Relaxed structures: Pnnm FeSe2(010) on P63/mmc K3Sb(10-11)

8 cells of FeSe2(010) on 2 of K3Sb(10-11), with [103] along [1-210]; the film is strained by +3.9% and +1.3% in the plane and −0.6% along its normal. The learned potential PET-MAD placed the film on the substrate, for up to three pairs of terminations. DFT then relaxed up to 6 Å on each side of the interface, with the rest of the substrate held and the rest of the film rigid, and the same atoms of each slab alone.

The interface (64 Fe, 60 K, 20 Sb and 128 Se atoms), relaxed in r2SCAN+rVV10:
272
Lattice="-12.0602 0 0 -3.015 -11.8999 0 0 0 60.48" pbc="T T F"
K -9.059 -4.557 7.113
K -3.029 -4.557 7.113
K -12.061 -1.15 7.327
K -6.031 -1.15 7.327
K -12.062 -9.37 7.466
K -6.032 -9.37 7.466
Sb -9.048 -7.627 8.546
Sb -3.018 -7.627 8.546
Sb -9.047 -1.269 9.046
Sb -3.017 -1.269 9.046
K -12.064 -6.55 9.827
K -6.034 -6.55 9.827
K -9.047 -10.66 10.096
K -3.017 -10.66 10.096
K -9.044 -4.414 10.865
K -3.014 -4.414 10.865
K -12.064 -2.089 11.381
K -6.034 -2.089 11.381
K -12.06 -11.569 12.292
K -6.03 -11.569 12.292
K -9.045 -7.605 12.294
K -3.015 -7.605 12.294
Sb -12.06 -5.237 13.074
Sb -6.03 -5.237 13.074
Sb -9.045 -10.805 13.856
Sb -3.015 -10.805 13.856
K -12.06 -8.437 14.637
K -6.03 -8.437 14.637
K -9.045 -4.473 14.638
K -3.015 -4.473 14.638
K -12.06 -2.105 15.419
K -6.03 -2.105 15.419
K -12.06 -11.646 16.204
K -6.03 -11.646 16.204
K -9.045 -9.277 16.985
K -3.015 -9.277 16.985
K -12.06 -5.314 16.986
K -6.03 -5.314 16.986
Sb -9.045 -2.945 17.767
Sb -3.015 -2.945 17.767
Sb -12.06 -8.513 18.549
Sb -6.03 -8.513 18.549
K -9.045 -6.145 19.329
K -3.015 -6.145 19.329
K -12.06 -2.181 19.331
K -6.03 -2.181 19.331
K -12.06 -11.713 20.112
K -6.03 -11.713 20.112
K -9.045 -9.354 20.896
K -3.015 -9.354 20.896
K -12.06 -6.986 21.677
K -6.03 -6.986 21.677
K -9.045 -3.022 21.679
K -3.015 -3.022 21.679
Sb -12.06 -0.654 22.459
Sb -6.03 -0.654 22.459
Sb -9.045 -6.222 23.241
Sb -3.015 -6.222 23.241
K -12.06 -11.79 24.023
K -6.03 -11.79 24.023
K -12.06 -3.853 24.022
K -6.03 -3.853 24.022
K -2.946 -9.399 24.796
K -8.998 -9.764 25.188
K -5.931 -7.206 25.547
K -12.153 -7.066 25.682
K -12.043 -0.531 26.276
K -9.055 -5.316 26.837
Sb -11.999 -10.43 27.069
Sb -5.783 -10.241 27.144
K -3.208 -4.556 27.31
Sb -12.021 -3.696 27.336
K -5.616 -0.602 28.577
K -2.563 -9.199 28.931
K -9.373 -1.836 28.922
Sb -6.406 -4.338 29.034
K -6.569 -8.04 29.83
K -1.832 -0.738 29.765
K -10.373 -9.501 29.922
K -11.997 -5.19 30.151
Se -7.442 -11.364 31.45
Se -5.912 -5.301 31.418
Se -12.75 -8.362 31.518
Se -9.288 -6.952 31.536
Se -3.994 -10.022 31.621
Se -2.5 -3.987 31.558
Se -11.171 -2.459 31.56
Se -7.708 -1.03 31.586
Fe -2.808 -8.118 32.548
Fe -8.086 -5.09 32.46
Fe -4.648 -3.577 32.485
Fe -9.928 -0.655 32.537
Fe -9.549 -11.092 32.556
Fe -6.169 -9.639 32.556
Fe -11.449 -6.632 32.567
Fe -1.269 -2.171 32.568
Se -6.908 -3.083 33.147
Se -11.761 -10.607 33.181
Se -8.398 -9.099 33.177
Se -5.006 -7.7 33.187
Se -1.633 -6.101 33.181
Se -10.298 -4.632 33.175
Se -3.47 -1.651 33.177
Se -0.106 -0.17 33.197
Se -2.376 -9.071 34.539
Se -7.66 -6.075 34.48
Se -4.271 -4.591 34.489
Se -9.541 -1.625 34.537
Se -5.774 -10.563 34.554
Se -11.049 -7.582 34.551
Se -0.872 -3.12 34.556
Se -6.142 -0.139 34.551
Fe -5.44 -6.58 35.224
Fe -3.547 -11.056 35.275
Fe -12.21 -9.569 35.261
Fe -8.824 -8.074 35.257
Fe -2.044 -5.099 35.266
Fe -10.706 -3.617 35.265
Fe -7.314 -2.123 35.262
Fe -3.917 -0.642 35.266
Se -13.371 -11.575 36.019
Se -9.976 -10.085 36.023
Se -6.592 -8.593 36.015
Se -3.2 -7.107 36.012
Se -11.867 -5.625 36.024
Se -8.465 -4.141 36.003
Se -5.079 -2.657 36.007
Se -1.686 -1.165 36.028
Se -7.342 -11.575 37.388
Se -3.95 -10.088 37.388
Se -12.618 -8.6 37.388
Se -9.226 -7.113 37.388
Se -5.834 -5.625 37.388
Se -2.442 -4.138 37.388
Se -11.11 -2.65 37.388
Se -7.718 -1.163 37.388
Fe -9.578 -11.044 38.126
Fe -6.187 -9.556 38.126
Fe -2.795 -8.069 38.126
Fe -11.463 -6.581 38.126
Fe -8.071 -5.094 38.126
Fe -4.679 -3.606 38.126
Fe -1.287 -2.119 38.126
Fe -9.955 -0.631 38.126
Se -11.816 -10.511 38.866
Se -8.424 -9.024 38.866
Se -5.032 -7.536 38.866
Se -1.64 -6.049 38.866
Se -10.309 -4.561 38.866
Se -6.917 -3.074 38.866
Se -3.525 -1.586 38.866
Se -0.133 -0.099 38.866
Se -5.786 -10.511 40.241
Se -2.395 -9.023 40.241
Se -11.063 -7.536 40.241
Se -7.671 -6.048 40.241
Se -4.279 -4.561 40.241
Se -0.887 -3.073 40.241
Se -9.555 -1.586 40.241
Se -6.163 -0.098 40.241
Fe -3.547 -11.043 40.982
Fe -12.215 -9.556 40.982
Fe -8.823 -8.068 40.982
Fe -5.431 -6.58 40.982
Fe -2.039 -5.093 40.982
Fe -10.708 -3.606 40.982
Fe -7.316 -2.118 40.982
Fe -3.924 -0.631 40.982
Se -13.371 -11.574 41.72
Se -9.979 -10.086 41.72
Se -6.587 -8.599 41.72
Se -3.195 -7.111 41.72
Se -11.863 -5.624 41.72
Se -8.471 -4.136 41.72
Se -5.079 -2.649 41.72
Se -1.687 -1.161 41.72
Se -7.342 -11.575 43.098
Se -3.95 -10.088 43.098
Se -12.618 -8.6 43.098
Se -9.226 -7.113 43.098
Se -5.834 -5.625 43.098
Se -2.442 -4.138 43.098
Se -11.11 -2.65 43.098
Se -7.718 -1.163 43.098
Fe -9.578 -11.044 43.836
Fe -6.187 -9.556 43.836
Fe -2.795 -8.069 43.836
Fe -11.463 -6.581 43.836
Fe -8.071 -5.094 43.836
Fe -4.679 -3.606 43.836
Fe -1.287 -2.119 43.836
Fe -9.955 -0.631 43.836
Se -11.816 -10.511 44.576
Se -8.424 -9.024 44.576
Se -5.032 -7.536 44.576
Se -1.64 -6.049 44.576
Se -10.309 -4.561 44.576
Se -6.917 -3.074 44.576
Se -3.525 -1.586 44.576
Se -0.133 -0.099 44.576
Se -5.786 -10.511 45.952
Se -2.395 -9.023 45.952
Se -11.063 -7.536 45.952
Se -7.671 -6.048 45.952
Se -4.279 -4.561 45.952
Se -0.887 -3.073 45.952
Se -9.555 -1.586 45.952
Se -6.163 -0.098 45.952
Fe -3.547 -11.043 46.692
Fe -12.215 -9.556 46.692
Fe -8.823 -8.068 46.692
Fe -5.431 -6.58 46.692
Fe -2.039 -5.093 46.692
Fe -10.708 -3.606 46.692
Fe -7.316 -2.118 46.692
Fe -3.924 -0.631 46.692
Se -13.371 -11.574 47.431
Se -9.979 -10.086 47.431
Se -6.587 -8.599 47.431
Se -3.195 -7.111 47.431
Se -11.863 -5.624 47.431
Se -8.471 -4.136 47.431
Se -5.079 -2.649 47.431
Se -1.687 -1.161 47.431
Se -7.342 -11.567 48.802
Se -3.95 -10.079 48.802
Se -12.618 -8.592 48.802
Se -9.226 -7.105 48.802
Se -5.834 -5.617 48.802
Se -2.443 -4.13 48.802
Se -11.111 -2.642 48.802
Se -7.719 -1.155 48.802
Fe -9.579 -11.042 49.539
Fe -6.187 -9.555 49.539
Fe -2.795 -8.067 49.539
Fe -11.463 -6.58 49.539
Fe -8.071 -5.092 49.539
Fe -4.679 -3.605 49.539
Fe -1.287 -2.117 49.539
Fe -9.956 -0.63 49.539
Se -11.81 -10.532 50.272
Se -8.419 -9.045 50.272
Se -5.027 -7.557 50.272
Se -1.635 -6.07 50.272
Se -10.303 -4.582 50.272
Se -6.911 -3.095 50.272
Se -3.519 -1.607 50.272
Se -0.127 -0.12 50.272
Se -5.789 -10.522 51.717
Se -2.397 -9.035 51.717
Se -11.065 -7.547 51.717
Se -7.673 -6.06 51.717
Se -4.281 -4.572 51.717
Se -0.889 -3.085 51.717
Se -9.557 -1.597 51.717
Se -6.166 -0.11 51.717
Fe -3.513 -11.138 52.283
Fe -12.181 -9.65 52.283
Fe -8.789 -8.163 52.283
Fe -5.397 -6.675 52.283
Fe -2.006 -5.188 52.283
Fe -10.674 -3.7 52.283
Fe -7.282 -2.213 52.283
Fe -3.89 -0.725 52.283
Se -13.384 -11.536 53.125
Se -9.992 -10.048 53.125
Se -6.6 -8.561 53.125
Se -3.208 -7.073 53.125
Se -11.876 -5.586 53.125
Se -8.485 -4.098 53.125
Se -5.093 -2.611 53.125
Se -1.701 -1.123 53.125

The strained slab of Pnnm FeSe2(010) alone (64 Fe and 128 Se atoms), relaxed in r2SCAN+rVV10:
192
Lattice="-12.0602 0 0 -3.015 -11.8999 0 0 0 34.56" pbc="T T F"
Se -7.276 -11.564 6.567
Se -3.885 -10.076 6.567
Se -12.553 -8.589 6.567
Se -9.161 -7.101 6.567
Se -5.769 -5.614 6.567
Se -2.377 -4.126 6.567
Se -11.045 -2.639 6.567
Se -7.653 -1.151 6.567
Fe -9.467 -11.17 7.394
Fe -6.075 -9.683 7.394
Fe -2.683 -8.195 7.394
Fe -11.351 -6.708 7.394
Fe -7.959 -5.221 7.394
Fe -4.568 -3.733 7.394
Fe -1.176 -2.245 7.394
Fe -9.844 -0.758 7.394
Se -11.734 -10.569 7.975
Se -8.342 -9.082 7.976
Se -4.951 -7.594 7.975
Se -1.559 -6.107 7.975
Se -10.227 -4.619 7.975
Se -6.835 -3.132 7.976
Se -3.443 -1.644 7.976
Se -0.051 -0.157 7.975
Se -5.699 -10.578 9.418
Se -2.308 -9.091 9.418
Se -10.976 -7.603 9.418
Se -7.584 -6.116 9.418
Se -4.192 -4.628 9.418
Se -0.8 -3.141 9.418
Se -9.468 -1.654 9.418
Se -6.077 -0.166 9.418
Fe -3.469 -11.086 10.138
Fe -12.137 -9.599 10.138
Fe -8.746 -8.111 10.138
Fe -5.354 -6.624 10.138
Fe -1.962 -5.136 10.138
Fe -10.63 -3.649 10.138
Fe -7.238 -2.162 10.138
Fe -3.846 -0.674 10.138
Se -13.293 -11.612 10.884
Se -9.901 -10.124 10.884
Se -6.509 -8.637 10.884
Se -3.117 -7.149 10.884
Se -11.785 -5.662 10.884
Se -8.393 -4.174 10.884
Se -5.001 -2.687 10.884
Se -1.609 -1.199 10.884
Se -7.26 -11.62 12.258
Se -3.868 -10.133 12.258
Se -12.536 -8.645 12.258
Se -9.144 -7.158 12.258
Se -5.752 -5.67 12.258
Se -2.36 -4.183 12.258
Se -11.029 -2.695 12.258
Se -7.637 -1.208 12.258
Fe -9.497 -11.089 12.996
Fe -6.105 -9.601 12.996
Fe -2.713 -8.114 12.996
Fe -11.381 -6.626 12.996
Fe -7.989 -5.139 12.996
Fe -4.597 -3.652 12.996
Fe -1.205 -2.164 12.996
Fe -9.874 -0.676 12.996
Se -11.734 -10.556 13.736
Se -8.342 -9.069 13.736
Se -4.95 -7.581 13.736
Se -1.559 -6.094 13.736
Se -10.227 -4.606 13.736
Se -6.835 -3.119 13.736
Se -3.443 -1.631 13.736
Se -0.051 -0.144 13.736
Se -5.705 -10.556 15.111
Se -2.313 -9.069 15.111
Se -10.981 -7.581 15.111
Se -7.589 -6.093 15.111
Se -4.197 -4.606 15.111
Se -0.805 -3.119 15.111
Se -9.473 -1.631 15.111
Se -6.082 -0.144 15.111
Fe -3.465 -11.088 15.852
Fe -12.133 -9.601 15.852
Fe -8.741 -8.113 15.852
Fe -5.349 -6.626 15.852
Fe -1.958 -5.138 15.852
Fe -10.626 -3.651 15.852
Fe -7.234 -2.163 15.852
Fe -3.842 -0.676 15.852
Se -13.289 -11.619 16.59
Se -9.897 -10.132 16.59
Se -6.505 -8.644 16.59
Se -3.113 -7.157 16.59
Se -11.781 -5.669 16.59
Se -8.389 -4.182 16.59
Se -4.997 -2.694 16.59
Se -1.606 -1.207 16.59
Se -7.26 -11.62 17.968
Se -3.868 -10.133 17.968
Se -12.536 -8.645 17.968
Se -9.144 -7.158 17.968
Se -5.752 -5.67 17.968
Se -2.36 -4.183 17.968
Se -11.029 -2.695 17.968
Se -7.637 -1.208 17.968
Fe -9.497 -11.089 18.706
Fe -6.105 -9.601 18.706
Fe -2.713 -8.114 18.706
Fe -11.381 -6.626 18.706
Fe -7.989 -5.139 18.706
Fe -4.597 -3.652 18.706
Fe -1.205 -2.164 18.706
Fe -9.874 -0.676 18.706
Se -11.734 -10.556 19.446
Se -8.342 -9.069 19.446
Se -4.95 -7.581 19.446
Se -1.559 -6.094 19.446
Se -10.227 -4.606 19.446
Se -6.835 -3.119 19.446
Se -3.443 -1.631 19.446
Se -0.051 -0.144 19.446
Se -5.705 -10.556 20.822
Se -2.313 -9.069 20.822
Se -10.981 -7.581 20.822
Se -7.589 -6.093 20.822
Se -4.197 -4.606 20.822
Se -0.805 -3.119 20.822
Se -9.473 -1.631 20.822
Se -6.082 -0.144 20.822
Fe -3.465 -11.088 21.562
Fe -12.133 -9.601 21.562
Fe -8.741 -8.113 21.562
Fe -5.349 -6.626 21.562
Fe -1.958 -5.138 21.562
Fe -10.626 -3.651 21.562
Fe -7.234 -2.163 21.562
Fe -3.842 -0.676 21.562
Se -13.289 -11.619 22.3
Se -9.897 -10.132 22.3
Se -6.505 -8.644 22.3
Se -3.113 -7.157 22.3
Se -11.781 -5.669 22.3
Se -8.389 -4.182 22.3
Se -4.997 -2.694 22.3
Se -1.606 -1.207 22.3
Se -7.26 -11.612 23.671
Se -3.868 -10.125 23.671
Se -12.537 -8.637 23.671
Se -9.145 -7.15 23.671
Se -5.753 -5.662 23.671
Se -2.361 -4.175 23.671
Se -11.029 -2.687 23.671
Se -7.637 -1.2 23.671
Fe -9.497 -11.087 24.409
Fe -6.105 -9.6 24.409
Fe -2.713 -8.112 24.409
Fe -11.381 -6.625 24.409
Fe -7.989 -5.137 24.409
Fe -4.598 -3.65 24.409
Fe -1.206 -2.163 24.409
Fe -9.874 -0.675 24.409
Se -11.729 -10.577 25.142
Se -8.337 -9.09 25.142
Se -4.945 -7.603 25.142
Se -1.553 -6.115 25.142
Se -10.221 -4.628 25.142
Se -6.829 -3.14 25.142
Se -3.437 -1.653 25.142
Se -0.045 -0.165 25.142
Se -5.707 -10.568 26.587
Se -2.315 -9.08 26.587
Se -10.983 -7.593 26.587
Se -7.591 -6.105 26.587
Se -4.199 -4.618 26.587
Se -0.808 -3.13 26.587
Se -9.476 -1.643 26.587
Se -6.084 -0.155 26.587
Fe -3.431 -11.183 27.153
Fe -12.1 -9.695 27.153
Fe -8.708 -8.208 27.153
Fe -5.316 -6.721 27.153
Fe -1.924 -5.233 27.153
Fe -10.592 -3.746 27.153
Fe -7.2 -2.258 27.153
Fe -3.808 -0.77 27.153
Se -13.302 -11.581 27.995
Se -9.91 -10.094 27.995
Se -6.518 -8.606 27.995
Se -3.127 -7.119 27.995
Se -11.795 -5.631 27.995
Se -8.403 -4.144 27.995
Se -5.011 -2.656 27.995
Se -1.619 -1.169 27.995
